Relaxed surfaces of La4Si3 (I-43d)

Miller indices refer to the conventional cell with roughly a = 9.1 Å. A slab's termination, or an adsorbate's site, needn't be the most stable one. Unless it was free, the lattice is the bulk crystal's, which may come from another functional.

A (100) slab (24 La and 18 Si atoms), relaxed in PBEsol:
42
Lattice="9.154 0 0 0 9.154 0 0 0 29.371" pbc="T T F"
La 1.402 8.863 7.965
La 8.102 3.925 8.566
Si 0.097 6.554 9.141
Si 8.527 1.083 9.374
La 6.431 7.681 9.472
La 2.981 6.134 9.605
Si 5.611 4.678 9.987
Si 3.464 9.046 10.029
La 2.597 2.815 10.709
La 5.904 1.733 10.851
Si 8.841 2.42 11.33
La 0.549 8.587 11.676
La 8.376 5.291 11.835
Si 2.185 5.677 12.398
Si 6.772 8.038 12.364
La 5.096 5.209 12.985
La 3.817 8.477 13.054
Si 4.424 2.296 13.486
La 7.374 1.642 14.094
La 1.505 2.926 14.051
Si 1.069 0 14.686
Si 7.856 4.577 14.686
La 1.505 6.228 15.32
La 7.374 7.512 15.277
Si 4.424 6.858 15.885
La 3.817 0.677 16.317
La 5.096 3.945 16.386
Si 6.772 1.116 17.007
Si 2.185 3.477 16.973
La 8.376 3.863 17.536
La 0.549 0.567 17.695
Si 8.841 6.734 18.041
La 5.904 7.421 18.52
La 2.597 6.339 18.662
Si 3.464 0.108 19.342
Si 5.611 4.476 19.384
La 2.981 3.02 19.766
La 6.431 1.473 19.9
Si 8.527 8.071 19.998
Si 0.097 2.6 20.23
La 8.102 5.229 20.805
La 1.402 0.291 21.406

A (100) slab (24 La and 18 Si atoms), relaxed in PBEsol with the first 17 atoms held:
42
Lattice="9.154 0 0 0 9.154 0 0 0 28.8693" pbc="T T F"
La 0.642 0.642 11.895
La 8.512 3.935 11.895
Si 0 6.866 12.397
La 2.931 6.223 12.899
La 6.223 7.508 12.899
Si 3.433 0 13.541
Si 5.721 4.577 13.541
La 6.223 1.646 14.184
La 2.931 2.931 14.184
Si 0 2.289 14.686
La 8.512 5.22 15.187
La 0.642 8.512 15.187
Si 2.289 5.721 15.83
Si 6.866 8.01 15.83
La 5.22 5.22 16.472
La 3.935 8.512 16.472
Si 4.577 2.289 16.974
Si 4.577 2.289 8.156
La 7.454 1.807 8.403
La 1.7 2.77 8.403
Si 0.73 0.058 9.019
Si 8.424 4.519 9.019
La 1.689 6.34 9.606
La 7.465 7.391 9.606
Si 4.577 6.866 10.371
La 3.925 0.596 10.529
La 5.229 3.981 10.529
Si 6.849 1.102 11.259
Si 2.305 3.475 11.259
La 7.529 1.709 17.399
La 1.625 2.868 17.399
Si 8.025 4.674 18.16
Si 1.129 9.057 18.16
La 1.718 6.143 18.753
La 7.436 7.588 18.753
Si 4.577 6.866 19.065
La 4.076 0.65 19.661
La 5.078 3.927 19.661
Si 6.998 1.526 20.332
Si 2.156 3.051 20.332
La 0.549 0.646 20.89
La 8.605 3.931 20.89

A (211) slab (24 La and 18 Si atoms), relaxed in PBEsol with the first 18 atoms held:
42
Lattice="7.9276 0 0 0 12.9457 0 0 0 26.5566" pbc="T T F"
La 3.593 0 11.262
La 7.557 6.473 11.262
La 4.914 8.801 11.557
La 0.95 10.618 11.557
La 2.434 3.236 12.082
La 6.398 3.236 12.082
Si 0.661 0.809 12.549
Si 4.624 5.664 12.549
La 2.272 7.382 13.426
La 6.235 12.037 13.426
Si 7.267 8.9 13.483
Si 3.303 10.518 13.483
Si 4.624 1.618 13.95
Si 0.661 4.855 13.95
La 2.272 0 14.999
La 6.235 6.473 14.999
La 7.557 2.328 15.294
La 3.593 4.145 15.294
La 2.418 1.96 8.074
La 6.381 4.513 8.074
La 7.748 9.558 8.507
La 3.784 9.86 8.507
Si 5.699 7.342 8.803
Si 1.735 12.076 8.803
Si 4.655 2.684 9.694
Si 0.691 3.789 9.694
La 7.377 0.833 9.754
La 3.413 5.64 9.754
Si 1.936 8.189 10.19
Si 5.9 11.23 10.19
La 1.073 9.655 16.076
La 5.036 9.763 16.076
Si 3.272 7.17 16.258
Si 7.236 12.249 16.258
Si 2.051 2.395 17.124
Si 6.015 4.078 17.124
La 4.823 1.055 17.272
La 0.859 5.418 17.272
Si 7.101 7.87 17.54
Si 3.137 11.549 17.54
La 0.935 0.108 18.514
La 4.899 6.365 18.514

A (310) slab (32 La and 24 Si atoms), relaxed in PBEsol with the first 25 atoms held:
56
Lattice="9.154 0 0 -4.577 14.4738 0 0 0 26.9017" pbc="T T F"
La 0.642 2.082 11.845
Si -2.289 7.599 11.8
Si 0 11.217 11.8
La 3.935 6.831 12.073
La 1.646 14.067 12.073
Si 1.144 5.066 12.162
La 3.935 3.301 12.251
La -2.931 10.538 12.251
Si 6.866 2.533 12.524
La 0.642 8.05 12.479
Si 4.577 13.388 12.524
La -1.646 13.661 13.292
Si 3.433 9.408 13.61
La 7.508 5.155 13.927
Si 2.289 1.809 14.695
Si 4.577 5.428 14.695
La 0.642 10.766 14.74
La 8.512 1.041 14.968
La 6.223 8.278 14.968
La 1.646 4.748 15.146
La 3.935 11.985 15.146
Si 1.144 13.75 15.057
La 5.22 2.26 15.374
Si 0 7.599 15.419
Si -2.289 11.217 15.419
Si -1.202 6.628 8.195
La 2.947 2.377 8.35
La 5.229 7.825 8.922
Si 0.194 2.654 9.033
La 1.525 5.465 9.132
Si 2.228 13.492 9.18
Si -3.127 10.914 9.345
La -0.585 12.675 9.255
La 6.375 1.936 9.382
La -0.572 9.122 9.428
Si 4.471 4.654 9.558
La -4.021 13.85 9.57
Si 2.352 8.238 9.865
La 7.443 4.977 10.484
Si 3.444 0.716 10.673
La 2.959 10.947 10.887
La 2.939 7.857 16.323
Si 7.988 3.617 16.575
La -1.693 13.905 16.716
Si 2.275 10.565 17.415
La 5.133 4.968 17.626
La -0.645 9.675 17.58
Si 4.551 14.162 17.671
La 1.798 2.432 17.782
Si 6.02 7.953 17.913
Si 2.227 5.342 18.042
La -0.587 6.143 17.979
La 1.685 13.384 17.958
La 5.12 10.858 18.114
Si 4.717 1.551 18.203
La 7.496 1.933 18.871

A (321) slab (40 La and 30 Si atoms), relaxed in PBEsol with the first 29 atoms held:
70
Lattice="7.9276 0 0 -2.6425 19.775 0 0 0 29.2463" pbc="T T F"
Si 0.661 14.655 12.139
La 4.914 6.269 12.37
La 3.593 16.157 12.37
La 0.95 8.054 12.713
Si 4.624 3.002 12.751
La 3.593 10.395 12.863
Si 1.982 18.539 13.362
La 2.272 4.523 13.936
Si 0.661 1.942 13.974
La -0.371 16.752 14.087
Si -0.661 6.003 14.28
Si 0.661 10.947 14.28
La -1.53 13.419 14.28
La 2.434 13.419 14.28
Si 3.303 7.592 14.586
La 6.235 9.094 14.816
La 4.914 18.982 14.816
La 3.593 0.991 15.16
Si 4.624 15.714 15.197
La 6.235 3.333 15.31
Si 4.624 11.477 15.809
Si 0.661 14.655 16.42
La 2.272 17.235 16.383
La 2.272 9.689 16.533
Si 3.303 3.884 16.726
La 1.113 6.356 16.726
La 5.077 6.356 16.726
Si -0.661 18.716 16.726
Si 5.946 0.53 17.032
La 6.416 2.729 8.187
La 4.755 18.734 9.118
Si 3.45 16.029 9.332
Si 5.69 5.376 9.402
Si 4.778 0.618 9.462
La -0.161 7.615 9.531
La 3.795 7.903 9.588
Si 0.623 1.795 9.783
La 3.41 3.433 9.936
La 2.431 13.296 10.016
Si 1.758 10.015 10.293
La -1.77 15.121 10.369
La 1.106 17.592 10.488
Si 1.988 5.918 10.922
Si 5.944 8.926 11.513
La -0.383 4.088 11.614
La -0.468 11.532 11.553
Si -1.881 17.913 11.713
La 2.436 0.68 11.837
La 6.433 0.748 11.907
Si 4.621 13.131 11.92
La 0.957 2.003 17.174
La -0.35 11.922 17.202
Si -0.707 8.792 17.606
La 3.619 13.705 17.574
La -1.688 16.009 17.673
Si 7.245 4.427 18.089
Si 3.066 7.578 18.78
La 4.998 2.648 18.872
La 4.806 10.222 18.87
Si 2.08 11.604 19.044
Si 3.349 16.508 19.12
La 1.134 18.846 19.154
La 5.269 19.002 19.208
La 1.971 4.633 19.445
Si 6.039 13.237 19.364
La 0.89 14.553 19.703
Si 2.329 1.614 19.754
La 0.927 9.106 19.96
Si -0.792 16.949 20.426
La 4.975 15.243 21.144
